Relaxed structures from a DFT study of these cases:
- a 2-atom Cu cluster on β-Si3N4(0001) with 6.0 Si-H and 6.0 NH per nm²
- a single Cu adatom on β-Si3N4(0001) with 6.0 Si-H and 6.0 NH per nm²
- a 3-atom Cu cluster on β-Si3N4(0001) with 6.0 Si-H and 6.0 NH per nm²
- a 4-atom Cu cluster on β-Si3N4(0001) with 6.0 Si-H and 6.0 NH per nm²
- a 5-atom Cu cluster on β-Si3N4(0001) with 6.0 Si-H and 6.0 NH per nm²
- a 6-atom Cu cluster on β-Si3N4(0001) with 6.0 Si-H and 6.0 NH per nm²

They can include metastable forms and reference structures, such as a clean host or a free molecule. Learned potentials proposed many of the starting structures, and made any amorphous part.

A slab (Cu4H36N60Si45), relaxed in r2SCAN+rVV10 with the first 60 atoms held:
145
Lattice="13.1581 0 0 -6.5791 11.3953 0 0 0 26.7" pbc="T T F"
H 10.907 0.976 2
H 6.859 1.36 2
H 1.971 1.461 2
H 4.328 4.775 2
H 0.28 5.159 2
H 8.55 5.26 2
H -2.251 8.573 2
H 6.859 8.957 2
H 1.971 9.058 2
H 4.547 1.866 2.36
H -0.658 2.726 2.36
H 9.269 3.005 2.36
H -2.032 5.664 2.36
H 5.922 6.525 2.36
H 2.69 6.803 2.36
H 4.547 9.463 2.36
H -0.657 10.323 2.36
H -3.889 10.601 2.36
N 8.772 0 3.197
Si 10.487 0.212 3.197
Si 7.731 1.379 3.197
Si 1.52 2.207 3.197
N -0.204 2.392 3.197
N 4.609 2.426 3.197
N 8.752 2.779 3.197
N 2.193 3.798 3.197
Si 3.908 4.011 3.197
Si 1.152 5.177 3.197
Si 8.099 6.006 3.197
N -1.97 6.225 3.197
N 6.376 6.19 3.197
N 2.173 6.577 3.197
N -4.386 7.597 3.197
Si -2.672 7.809 3.197
Si 7.731 8.975 3.197
Si 1.52 9.804 3.197
N -0.204 9.989 3.197
N 4.609 10.023 3.197
N -4.406 10.375 3.197
N 4.386 0 4.649
N 10.985 1.02 4.649
N 1.97 1.372 4.649
N 6.782 1.406 4.649
Si 5.059 1.591 4.649
Si -1.152 2.42 4.649
Si 9.251 3.586 4.649
N -2.193 3.798 4.649
N 4.406 4.818 4.649
N 0.203 5.205 4.649
N 8.549 5.171 4.649
Si -1.52 5.39 4.649
Si 5.427 6.218 4.649
Si 2.672 7.384 4.649
N 4.386 7.597 4.649
N -2.173 8.617 4.649
N 1.97 8.969 4.649
N 6.782 9.003 4.649
Si 5.059 9.188 4.649
Si -1.152 10.017 4.649
Si -3.908 11.183 4.649
N 8.767 0.003 6.115
Si 10.487 0.201 6.095
Si 7.735 1.387 6.101
Si 1.514 2.213 6.092
N -0.214 2.387 6.105
N 4.618 2.417 6.107
N 8.756 2.791 6.105
N 2.194 3.799 6.106
Si 3.908 4.007 6.09
Si 1.16 5.185 6.092
Si 8.09 6.01 6.095
N -1.964 6.212 6.103
N 6.363 6.188 6.102
N 2.183 6.588 6.103
N -4.386 7.595 6.108
Si -2.671 7.8 6.096
Si 7.738 8.979 6.095
Si 1.512 9.805 6.097
N -0.216 9.994 6.105
N 4.617 10.012 6.103
N -4.407 10.389 6.098
N 10.965 1.019 7.533
N 2.011 1.4 7.534
N 4.369 4.844 7.521
N 0.211 5.178 7.528
N 8.562 5.184 7.533
N -2.203 8.619 7.536
N 2.003 8.988 7.528
N 6.793 8.975 7.532
N 6.788 1.397 7.568
Si 5.066 1.579 7.563
Si -1.158 2.4 7.568
Si 9.252 3.604 7.563
Si -1.503 5.39 7.568
Si 5.423 6.213 7.566
Si 2.671 7.399 7.567
Si 5.082 9.188 7.568
Si -1.163 9.996 7.57
Si -3.92 11.185 7.565
N -2.198 11.393 7.639
N -2.186 3.796 7.676
N 4.392 7.6 7.68
N 8.724 2.731 8.947
N 2.125 6.531 8.947
N -0.144 9.938 8.946
N -4.457 10.338 8.947
Si 10.494 0.244 9.009
Si 7.753 1.325 9.006
Si 1.559 2.186 9.006
N -0.144 2.342 8.957
N 4.621 2.502 9.001
Si 3.865 4.089 8.991
Si 1.115 5.147 9.001
Si 8.143 5.994 9.01
N 6.433 6.141 8.953
N -1.973 6.289 8.951
Si -2.687 7.85 9.017
Si 7.705 8.951 9.011
Si 1.559 9.769 9.016
N 4.626 10.086 8.957
N 2.184 3.79 9.132
N 2.209 11.372 9.136
N 8.769 7.594 9.155
H 5.471 2.616 9.556
H -0.604 2.626 9.813
H 9.219 2.976 9.795
H -1.981 5.751 9.808
H 5.987 6.495 9.79
H 2.53 6.844 9.82
H 4.605 9.543 9.809
H -0.624 9.869 9.85
H -3.917 10.574 9.796
H 10.94 1.036 10.174
H 2.049 1.385 10.197
H 4.377 4.83 10.158
H 0.213 5.154 10.171
H 8.59 5.186 10.166
H -2.217 8.636 10.185
H 2.008 8.967 10.169
H 6.783 8.953 10.167
H 6.933 1.649 10.293
Cu 3.85 1.112 10.377
Cu 6.156 0.427 10.925
Cu -2.214 10.797 11.839
Cu -0.016 10.077 12.41

A slab (Cu4H36N60Si45), relaxed in PBEsol with the first 60 atoms held:
145
Lattice="13.1581 0 0 -6.5791 11.3953 0 0 0 26.7" pbc="T T F"
H 10.907 0.976 2
H 6.859 1.36 2
H 1.971 1.461 2
H 4.328 4.775 2
H 0.28 5.159 2
H 8.55 5.26 2
H -2.251 8.573 2
H 6.859 8.957 2
H 1.971 9.058 2
H 4.547 1.866 2.36
H -0.658 2.726 2.36
H 9.269 3.005 2.36
H -2.032 5.664 2.36
H 5.922 6.525 2.36
H 2.69 6.803 2.36
H 4.547 9.463 2.36
H -0.657 10.323 2.36
H -3.889 10.601 2.36
N 8.772 0 3.197
Si 10.487 0.212 3.197
Si 7.731 1.379 3.197
Si 1.52 2.207 3.197
N -0.204 2.392 3.197
N 4.609 2.426 3.197
N 8.752 2.779 3.197
N 2.193 3.798 3.197
Si 3.908 4.011 3.197
Si 1.152 5.177 3.197
Si 8.099 6.006 3.197
N -1.97 6.225 3.197
N 6.376 6.19 3.197
N 2.173 6.577 3.197
N -4.386 7.597 3.197
Si -2.672 7.809 3.197
Si 7.731 8.975 3.197
Si 1.52 9.804 3.197
N -0.204 9.989 3.197
N 4.609 10.023 3.197
N -4.406 10.375 3.197
N 4.386 0 4.649
N 10.985 1.02 4.649
N 1.97 1.372 4.649
N 6.782 1.406 4.649
Si 5.059 1.591 4.649
Si -1.152 2.42 4.649
Si 9.251 3.586 4.649
N -2.193 3.798 4.649
N 4.406 4.818 4.649
N 0.203 5.205 4.649
N 8.549 5.171 4.649
Si -1.52 5.39 4.649
Si 5.427 6.218 4.649
Si 2.672 7.384 4.649
N 4.386 7.597 4.649
N -2.173 8.617 4.649
N 1.97 8.969 4.649
N 6.782 9.003 4.649
Si 5.059 9.188 4.649
Si -1.152 10.017 4.649
Si -3.908 11.183 4.649
N 8.772 0.002 6.124
Si 10.489 0.208 6.102
Si 7.733 1.381 6.104
Si 1.514 2.207 6.102
N -0.217 2.395 6.111
N 4.618 2.419 6.104
N 8.758 2.789 6.112
N 2.192 3.797 6.125
Si 3.909 4.008 6.101
Si 1.156 5.181 6.102
Si 8.093 6.006 6.103
N -1.966 6.213 6.112
N 6.365 6.191 6.108
N 2.181 6.585 6.108
N -4.387 7.596 6.129
Si -2.671 7.806 6.104
Si 7.732 8.98 6.102
Si 1.518 9.803 6.102
N -0.213 9.987 6.102
N 4.615 10.014 6.108
N -4.402 10.385 6.102
N 10.967 1.027 7.546
N 1.984 1.381 7.549
N 4.377 4.838 7.539
N 0.207 5.183 7.546
N 8.563 5.182 7.548
N 2.017 8.988 7.535
N 6.781 8.976 7.541
N 6.784 1.383 7.557
Si 5.058 1.599 7.578
Si -1.149 2.409 7.585
Si 9.241 3.59 7.584
Si -1.51 5.395 7.584
Si 5.429 6.211 7.58
Si 2.67 7.388 7.579
N -2.197 8.626 7.555
Si 5.064 9.193 7.58
Si -1.148 10.013 7.572
Si -3.915 11.179 7.576
N 4.384 0 7.671
N -2.193 3.798 7.717
N 4.39 7.596 7.703
N -0.118 9.943 8.929
Si 10.484 0.267 9.031
Si 7.706 1.325 9.018
Si 1.579 2.202 9.018
N -0.133 2.361 8.983
N 4.608 2.514 8.956
N 8.694 2.73 8.983
Si 3.902 4.075 9.025
Si 1.11 5.147 9.029
Si 8.146 5.98 9.034
N 6.438 6.159 8.976
N -1.977 6.298 8.983
N 2.115 6.54 8.973
Si -2.7 7.854 9.019
Si 7.681 8.941 9.024
Si 1.58 9.772 9.027
N 4.605 10.093 8.977
N -4.455 10.317 8.957
N 2.195 3.804 9.195
N 8.766 7.593 9.205
N 2.198 11.39 9.195
H 4.622 1.936 9.829
H -0.584 2.731 9.821
H 9.247 2.929 9.819
H -2.05 5.729 9.827
H 5.975 6.497 9.821
H 2.598 6.805 9.832
H 4.547 9.527 9.825
H -3.825 10.471 9.78
H -0.567 10.119 9.859
H 10.962 1.075 10.191
H 2.05 1.371 10.236
H 4.382 4.875 10.188
H 0.172 5.162 10.19
H 8.604 5.159 10.192
H 2.026 8.957 10.197
H 6.743 8.951 10.184
H 6.762 1.471 10.264
H -2.199 8.635 10.279
Cu 3.483 0.603 11.024
Cu 5.859 0.426 11.204
Cu -1.998 9.947 11.385
Cu 0.202 9.898 12.193

A slab (Cu4H36N60Si45), relaxed in rev-vdW-DF2 with the first 60 atoms held:
145
Lattice="13.1581 0 0 -6.5791 11.3953 0 0 0 26.7" pbc="T T F"
H 10.907 0.976 2
H 6.859 1.36 2
H 1.971 1.461 2
H 4.328 4.775 2
H 0.28 5.159 2
H 8.55 5.26 2
H -2.251 8.573 2
H 6.859 8.957 2
H 1.971 9.058 2
H 4.547 1.866 2.36
H -0.658 2.726 2.36
H 9.269 3.005 2.36
H -2.032 5.664 2.36
H 5.922 6.525 2.36
H 2.69 6.803 2.36
H 4.547 9.463 2.36
H -0.657 10.323 2.36
H -3.889 10.601 2.36
N 8.772 0 3.197
Si 10.487 0.212 3.197
Si 7.731 1.379 3.197
Si 1.52 2.207 3.197
N -0.204 2.392 3.197
N 4.609 2.426 3.197
N 8.752 2.779 3.197
N 2.193 3.798 3.197
Si 3.908 4.011 3.197
Si 1.152 5.177 3.197
Si 8.099 6.006 3.197
N -1.97 6.225 3.197
N 6.376 6.19 3.197
N 2.173 6.577 3.197
N -4.386 7.597 3.197
Si -2.672 7.809 3.197
Si 7.731 8.975 3.197
Si 1.52 9.804 3.197
N -0.204 9.989 3.197
N 4.609 10.023 3.197
N -4.406 10.375 3.197
N 4.386 0 4.649
N 10.985 1.02 4.649
N 1.97 1.372 4.649
N 6.782 1.406 4.649
Si 5.059 1.591 4.649
Si -1.152 2.42 4.649
Si 9.251 3.586 4.649
N -2.193 3.798 4.649
N 4.406 4.818 4.649
N 0.203 5.205 4.649
N 8.549 5.171 4.649
Si -1.52 5.39 4.649
Si 5.427 6.218 4.649
Si 2.672 7.384 4.649
N 4.386 7.597 4.649
N -2.173 8.617 4.649
N 1.97 8.969 4.649
N 6.782 9.003 4.649
Si 5.059 9.188 4.649
Si -1.152 10.017 4.649
Si -3.908 11.183 4.649
N 8.772 0.002 6.127
Si 10.491 0.207 6.109
Si 7.733 1.384 6.11
Si 1.513 2.206 6.109
N -0.22 2.393 6.117
N 4.62 2.416 6.111
N 8.757 2.793 6.119
N 2.193 3.797 6.128
Si 3.913 4.007 6.109
Si 1.155 5.182 6.109
Si 8.092 6.005 6.11
N -1.963 6.212 6.119
N 6.362 6.189 6.114
N 2.181 6.587 6.114
N -4.386 7.597 6.13
Si -2.669 7.805 6.11
Si 7.732 8.982 6.109
Si 1.516 9.802 6.107
N -0.216 9.986 6.108
N 4.619 10.013 6.114
N -4.401 10.388 6.109
N 2.007 8.989 7.546
N 10.964 1.022 7.562
N 1.981 1.386 7.56
N 6.79 1.385 7.569
Si 5.064 1.598 7.589
Si -1.153 2.406 7.594
Si 9.236 3.596 7.596
N 4.382 4.826 7.556
N 0.212 5.184 7.561
N 8.559 5.189 7.564
Si -1.505 5.396 7.595
Si 5.427 6.206 7.591
Si 2.666 7.391 7.588
N -2.197 8.621 7.567
N 6.788 8.982 7.557
Si 5.07 9.192 7.59
Si -1.148 10.008 7.584
Si -3.917 11.185 7.587
N 4.386 0 7.684
N 10.963 3.799 7.718
N 4.39 7.596 7.704
Si 7.708 1.333 9.038
Si 1.569 2.196 9.041
N -0.144 2.359 8.998
N 4.611 2.501 8.978
N 8.69 2.742 9.003
Si 3.906 4.065 9.049
N 6.432 6.16 8.994
N -1.968 6.296 9.001
N 2.117 6.546 8.989
Si -2.693 7.852 9.041
Si 7.686 8.951 9.049
Si 1.578 9.77 9.044
N -0.125 9.941 8.954
N 4.61 10.088 8.993
N -4.455 10.33 8.976
Si 10.488 0.261 9.054
Si 1.113 5.151 9.053
Si 8.14 5.983 9.057
N 2.195 3.801 9.207
N 8.768 7.596 9.216
N 2.198 11.39 9.205
H 4.56 1.914 9.832
H -0.601 2.707 9.841
H 9.231 2.957 9.842
H -2.025 5.729 9.848
H 5.962 6.483 9.841
H 2.598 6.817 9.848
H 4.562 9.522 9.842
H -3.868 10.523 9.81
H -0.581 10.174 9.854
H 10.957 1.06 10.217
H 2.047 1.378 10.241
H 4.378 4.86 10.214
H 0.186 5.165 10.216
H 8.595 5.172 10.219
H 2.04 8.962 10.201
H 6.76 8.96 10.213
H 6.766 1.4 10.272
H -2.211 8.647 10.28
Cu 3.464 0.594 11.275
Cu 5.872 0.431 11.401
Cu -1.979 9.907 11.53
Cu 0.235 9.868 12.395

A slab (Cu4H36N60Si45), relaxed in PBEsol with the first 60 atoms held:
145
Lattice="13.1581 0 0 -6.5791 11.3953 0 0 0 26.7" pbc="T T F"
H 10.907 0.976 2
H 6.859 1.36 2
H 1.971 1.461 2
H 4.328 4.775 2
H 0.28 5.159 2
H 8.55 5.26 2
H -2.251 8.573 2
H 6.859 8.957 2
H 1.971 9.058 2
H 4.547 1.866 2.36
H -0.658 2.726 2.36
H 9.269 3.005 2.36
H -2.032 5.664 2.36
H 5.922 6.525 2.36
H 2.69 6.803 2.36
H 4.547 9.463 2.36
H -0.657 10.323 2.36
H -3.889 10.601 2.36
N 8.772 0 3.197
Si 10.487 0.212 3.197
Si 7.731 1.379 3.197
Si 1.52 2.207 3.197
N -0.204 2.392 3.197
N 4.609 2.426 3.197
N 8.752 2.779 3.197
N 2.193 3.798 3.197
Si 3.908 4.011 3.197
Si 1.152 5.177 3.197
Si 8.099 6.006 3.197
N -1.97 6.225 3.197
N 6.376 6.19 3.197
N 2.173 6.577 3.197
N -4.386 7.597 3.197
Si -2.672 7.809 3.197
Si 7.731 8.975 3.197
Si 1.52 9.804 3.197
N -0.204 9.989 3.197
N 4.609 10.023 3.197
N -4.406 10.375 3.197
N 4.386 0 4.649
N 10.985 1.02 4.649
N 1.97 1.372 4.649
N 6.782 1.406 4.649
Si 5.059 1.591 4.649
Si -1.152 2.42 4.649
Si 9.251 3.586 4.649
N -2.193 3.798 4.649
N 4.406 4.818 4.649
N 0.203 5.205 4.649
N 8.549 5.171 4.649
Si -1.52 5.39 4.649
Si 5.427 6.218 4.649
Si 2.672 7.384 4.649
N 4.386 7.597 4.649
N -2.173 8.617 4.649
N 1.97 8.969 4.649
N 6.782 9.003 4.649
Si 5.059 9.188 4.649
Si -1.152 10.017 4.649
Si -3.908 11.183 4.649
N 8.77 -0.001 6.122
Si 10.488 0.206 6.1
Si 7.731 1.379 6.105
Si 1.517 2.21 6.101
N -0.213 2.393 6.111
N 4.615 2.423 6.109
N 8.754 2.786 6.111
N 2.193 3.799 6.119
Si 3.907 4.014 6.097
Si 1.153 5.18 6.1
Si 8.098 6.006 6.104
N -1.967 6.209 6.111
N 6.368 6.193 6.106
N 2.182 6.583 6.108
N -4.379 7.596 6.128
Si -2.663 7.804 6.107
Si 7.734 8.975 6.102
Si 1.52 9.8 6.104
N -0.21 9.998 6.111
N 4.614 10.011 6.111
N -4.407 10.384 6.101
N 10.97 1.026 7.539
N 2.008 1.393 7.545
N 4.372 4.851 7.53
N 0.2 5.171 7.538
N 8.561 5.175 7.547
N 1.994 8.973 7.543
N 6.792 8.975 7.546
N 4.375 0.002 7.623
N 6.777 1.377 7.564
Si 5.056 1.587 7.57
Si -1.148 2.406 7.583
Si 9.237 3.582 7.587
Si -1.519 5.386 7.583
Si 5.434 6.218 7.578
Si 2.672 7.381 7.58
N -2.173 8.617 7.557
Si 5.076 9.192 7.582
Si -1.16 10.018 7.572
Si -3.926 11.175 7.577
N 10.961 3.789 7.708
N 4.392 7.6 7.701
Si 10.496 0.257 9.018
Si 7.706 1.3 9.038
Si 1.575 2.17 9.036
N -0.138 2.343 8.982
N 4.623 2.509 9.019
N 8.679 2.721 8.98
Si 3.868 4.105 9.011
Si 1.102 5.13 9.019
Si 8.151 5.983 9.03
N 6.436 6.145 8.978
N -1.981 6.286 8.975
N 2.122 6.518 8.969
Si -2.691 7.855 9.038
Si 7.701 8.951 9.033
Si 1.584 9.767 9.037
N -0.163 9.983 9.025
N 4.625 10.09 8.979
N -4.436 10.324 8.97
N 2.214 11.369 9.133
N 2.188 3.785 9.164
N 8.768 7.591 9.194
H 5.483 2.592 9.586
H -0.589 9.347 9.729
H -0.606 2.642 9.839
H 9.184 2.968 9.834
H -2.019 5.728 9.83
H 5.988 6.531 9.811
H 2.537 6.832 9.848
H 4.642 9.551 9.845
H -3.871 10.577 9.822
H 10.942 1.062 10.19
H 2.056 1.344 10.245
H 4.396 4.858 10.179
H 0.18 5.144 10.19
H 8.606 5.158 10.188
H -2.188 8.655 10.208
H 1.98 8.931 10.199
H 6.757 8.959 10.189
Cu 3.817 1.106 10.308
H 6.857 1.508 10.377
Cu 6.103 0.089 10.477
Cu -2.202 10.898 11.854
Cu -0.037 10.133 12.382

A slab (Cu4H36N60Si45), relaxed in rev-vdW-DF2 with the first 60 atoms held:
145
Lattice="13.1581 0 0 -6.5791 11.3953 0 0 0 26.7" pbc="T T F"
H 10.907 0.976 2
H 6.859 1.36 2
H 1.971 1.461 2
H 4.328 4.775 2
H 0.28 5.159 2
H 8.55 5.26 2
H -2.251 8.573 2
H 6.859 8.957 2
H 1.971 9.058 2
H 4.547 1.866 2.36
H -0.658 2.726 2.36
H 9.269 3.005 2.36
H -2.032 5.664 2.36
H 5.922 6.525 2.36
H 2.69 6.803 2.36
H 4.547 9.463 2.36
H -0.657 10.323 2.36
H -3.889 10.601 2.36
N 8.772 0 3.197
Si 10.487 0.212 3.197
Si 7.731 1.379 3.197
Si 1.52 2.207 3.197
N -0.204 2.392 3.197
N 4.609 2.426 3.197
N 8.752 2.779 3.197
N 2.193 3.798 3.197
Si 3.908 4.011 3.197
Si 1.152 5.177 3.197
Si 8.099 6.006 3.197
N -1.97 6.225 3.197
N 6.376 6.19 3.197
N 2.173 6.577 3.197
N -4.386 7.597 3.197
Si -2.672 7.809 3.197
Si 7.731 8.975 3.197
Si 1.52 9.804 3.197
N -0.204 9.989 3.197
N 4.609 10.023 3.197
N -4.406 10.375 3.197
N 4.386 0 4.649
N 10.985 1.02 4.649
N 1.97 1.372 4.649
N 6.782 1.406 4.649
Si 5.059 1.591 4.649
Si -1.152 2.42 4.649
Si 9.251 3.586 4.649
N -2.193 3.798 4.649
N 4.406 4.818 4.649
N 0.203 5.205 4.649
N 8.549 5.171 4.649
Si -1.52 5.39 4.649
Si 5.427 6.218 4.649
Si 2.672 7.384 4.649
N 4.386 7.597 4.649
N -2.173 8.617 4.649
N 1.97 8.969 4.649
N 6.782 9.003 4.649
Si 5.059 9.188 4.649
Si -1.152 10.017 4.649
Si -3.908 11.183 4.649
N 8.766 0.003 6.133
Si 10.489 0.206 6.109
Si 7.728 1.386 6.115
Si 1.518 2.208 6.107
N -0.214 2.386 6.116
N 4.619 2.417 6.12
N 8.756 2.791 6.115
N 2.195 3.799 6.121
Si 3.911 4.012 6.105
Si 1.155 5.184 6.106
Si 8.093 6.006 6.108
N -1.964 6.213 6.113
N 6.362 6.188 6.112
N 2.183 6.588 6.114
N -4.386 7.596 6.123
Si -2.669 7.806 6.11
Si 7.732 8.98 6.109
Si 1.514 9.8 6.112
N -0.217 9.994 6.115
N 4.615 10.011 6.114
N -4.406 10.39 6.11
N 4.372 4.843 7.547
N 10.966 1.018 7.56
N 2.012 1.4 7.56
N 6.788 1.405 7.596
Si 5.06 1.586 7.59
Si -1.153 2.402 7.588
Si 9.252 3.601 7.582
N 0.211 5.18 7.553
N 8.559 5.184 7.558
Si -1.507 5.398 7.589
Si 5.43 6.215 7.588
Si 2.667 7.392 7.59
N -2.201 8.619 7.56
N 1.993 8.985 7.557
N 6.793 8.979 7.559
Si 5.077 9.194 7.591
Si -1.154 9.998 7.593
Si -3.921 11.179 7.59
N -2.186 3.798 7.694
N 4.391 7.601 7.704
N -2.197 11.394 7.67
Si 7.755 1.331 9.041
Si 1.557 2.175 9.049
N -0.151 2.346 8.994
N 8.736 2.736 8.985
Si 3.865 4.1 9.034
Si 1.105 5.144 9.043
N 6.433 6.142 8.993
N -1.974 6.287 8.988
N 2.129 6.527 8.986
N -0.147 9.941 8.984
N 4.625 10.084 8.997
N -4.456 10.342 8.99
Si 10.5 0.252 9.053
N 4.634 2.505 9.053
Si 8.151 5.988 9.05
Si -2.678 7.861 9.058
Si 7.697 8.952 9.053
Si 1.559 9.76 9.061
N 2.183 3.786 9.177
N 8.771 7.596 9.201
N 2.208 11.373 9.189
H 5.514 2.654 9.566
H 9.248 2.982 9.833
H -1.982 5.737 9.848
H 5.978 6.509 9.831
H 4.59 9.524 9.849
H -3.907 10.578 9.84
H -0.622 2.635 9.853
H 2.54 6.851 9.863
H -0.641 10.053 9.886
H 10.953 1.052 10.22
H 2.048 1.368 10.238
H 4.383 4.852 10.202
H 0.193 5.154 10.215
H 8.599 5.168 10.209
H -2.2 8.652 10.227
H 2.022 8.953 10.215
H 6.764 8.954 10.212
H 6.898 1.65 10.304
Cu 3.904 1.126 10.481
Cu 6.214 0.486 11.186
Cu -2.213 10.794 11.971
Cu 0.039 10.093 12.63

A slab (Cu5H36N60Si45, net moment 1 μB), relaxed in r2SCAN+rVV10 with the first 60 atoms held:
146
Lattice="13.1581 0 0 -6.5791 11.3953 0 0 0 26.7" pbc="T T F"
H 10.907 0.976 2
H 6.859 1.36 2
H 1.971 1.461 2
H 4.328 4.775 2
H 0.28 5.159 2
H 8.55 5.26 2
H -2.251 8.573 2
H 6.859 8.957 2
H 1.971 9.058 2
H 4.547 1.866 2.36
H -0.658 2.726 2.36
H 9.269 3.005 2.36
H -2.032 5.664 2.36
H 5.922 6.525 2.36
H 2.69 6.803 2.36
H 4.547 9.463 2.36
H -0.657 10.323 2.36
H -3.889 10.601 2.36
N 8.772 0 3.197
Si 10.487 0.212 3.197
Si 7.731 1.379 3.197
Si 1.52 2.207 3.197
N -0.204 2.392 3.197
N 4.609 2.426 3.197
N 8.752 2.779 3.197
N 2.193 3.798 3.197
Si 3.908 4.011 3.197
Si 1.152 5.177 3.197
Si 8.099 6.006 3.197
N -1.97 6.225 3.197
N 6.376 6.19 3.197
N 2.173 6.577 3.197
N -4.386 7.597 3.197
Si -2.672 7.809 3.197
Si 7.731 8.975 3.197
Si 1.52 9.804 3.197
N -0.204 9.989 3.197
N 4.609 10.023 3.197
N -4.406 10.375 3.197
N 4.386 0 4.649
N 10.985 1.02 4.649
N 1.97 1.372 4.649
N 6.782 1.406 4.649
Si 5.059 1.591 4.649
Si -1.152 2.42 4.649
Si 9.251 3.586 4.649
N -2.193 3.798 4.649
N 4.406 4.818 4.649
N 0.203 5.205 4.649
N 8.549 5.171 4.649
Si -1.52 5.39 4.649
Si 5.427 6.218 4.649
Si 2.672 7.384 4.649
N 4.386 7.597 4.649
N -2.173 8.617 4.649
N 1.97 8.969 4.649
N 6.782 9.003 4.649
Si 5.059 9.188 4.649
Si -1.152 10.017 4.649
Si -3.908 11.183 4.649
N 8.773 -0.001 6.111
Si 10.488 0.2 6.092
Si 7.74 1.387 6.095
Si 1.506 2.215 6.085
N -0.219 2.393 6.095
N 4.621 2.416 6.104
N 8.761 2.792 6.103
N 2.193 3.801 6.123
Si 3.912 4 6.098
Si 1.16 5.187 6.095
Si 8.088 6.007 6.097
N -1.96 6.212 6.104
N 6.358 6.19 6.107
N 2.182 6.591 6.104
N -4.387 7.596 6.114
Si -2.667 7.798 6.096
Si 7.74 8.982 6.093
Si 1.509 9.807 6.095
N -0.218 9.987 6.103
N 4.619 10.01 6.104
N -4.396 10.385 6.1
N 10.97 1.016 7.533
N 1.991 1.391 7.507
N 6.796 1.392 7.536
N 4.377 4.819 7.543
N 0.217 5.182 7.536
N 8.561 5.189 7.535
N -2.194 8.615 7.536
N 1.981 8.987 7.535
N 6.794 8.992 7.542
Si 5.082 1.593 7.568
Si -1.161 2.408 7.558
Si 9.243 3.601 7.57
Si -1.503 5.385 7.57
Si 5.417 6.204 7.573
Si 2.664 7.401 7.568
Si 5.076 9.188 7.569
Si -1.16 9.999 7.569
Si -3.902 11.204 7.554
N 4.394 0.003 7.671
N -2.193 3.796 7.67
N 4.387 7.6 7.68
N -0.135 2.374 8.923
N -4.428 10.333 8.937
Si 10.462 0.25 8.996
Si 7.701 1.355 9.014
Si 1.56 2.165 8.991
N 4.601 2.487 8.954
N 8.707 2.742 8.955
Si 3.915 4.052 9.026
Si 1.109 5.163 9.019
Si 8.14 5.989 9.013
N 6.434 6.167 8.954
N -1.977 6.28 8.954
N 2.131 6.534 8.95
Si -2.673 7.845 9.015
Si 7.732 8.948 8.993
Si 1.554 9.79 9.011
N -0.149 9.959 8.954
N 4.598 10.088 8.957
N 2.192 3.794 9.248
N -4.384 7.594 9.16
N 2.189 11.392 9.155
H 4.537 1.931 9.798
H -0.547 2.738 9.787
H 9.22 2.971 9.798
H -2.003 5.73 9.805
H 5.971 6.429 9.814
H 2.604 6.793 9.806
H 4.495 9.53 9.797
H -0.608 10.262 9.804
H -3.958 10.595 9.797
H 2.08 1.315 10.092
H 10.806 1.192 10.153
H 6.785 1.365 10.171
H 4.387 4.841 10.18
H 0.194 5.187 10.174
H 8.58 5.192 10.174
H -2.206 8.628 10.175
H 2.004 8.99 10.169
H 6.802 8.969 10.212
Cu 6.831 10.489 11.093
Cu 12.001 0.974 11.278
Cu 1.736 3.249 11.361
Cu 1.017 1.103 12.066
Cu -0.384 2.973 12.326
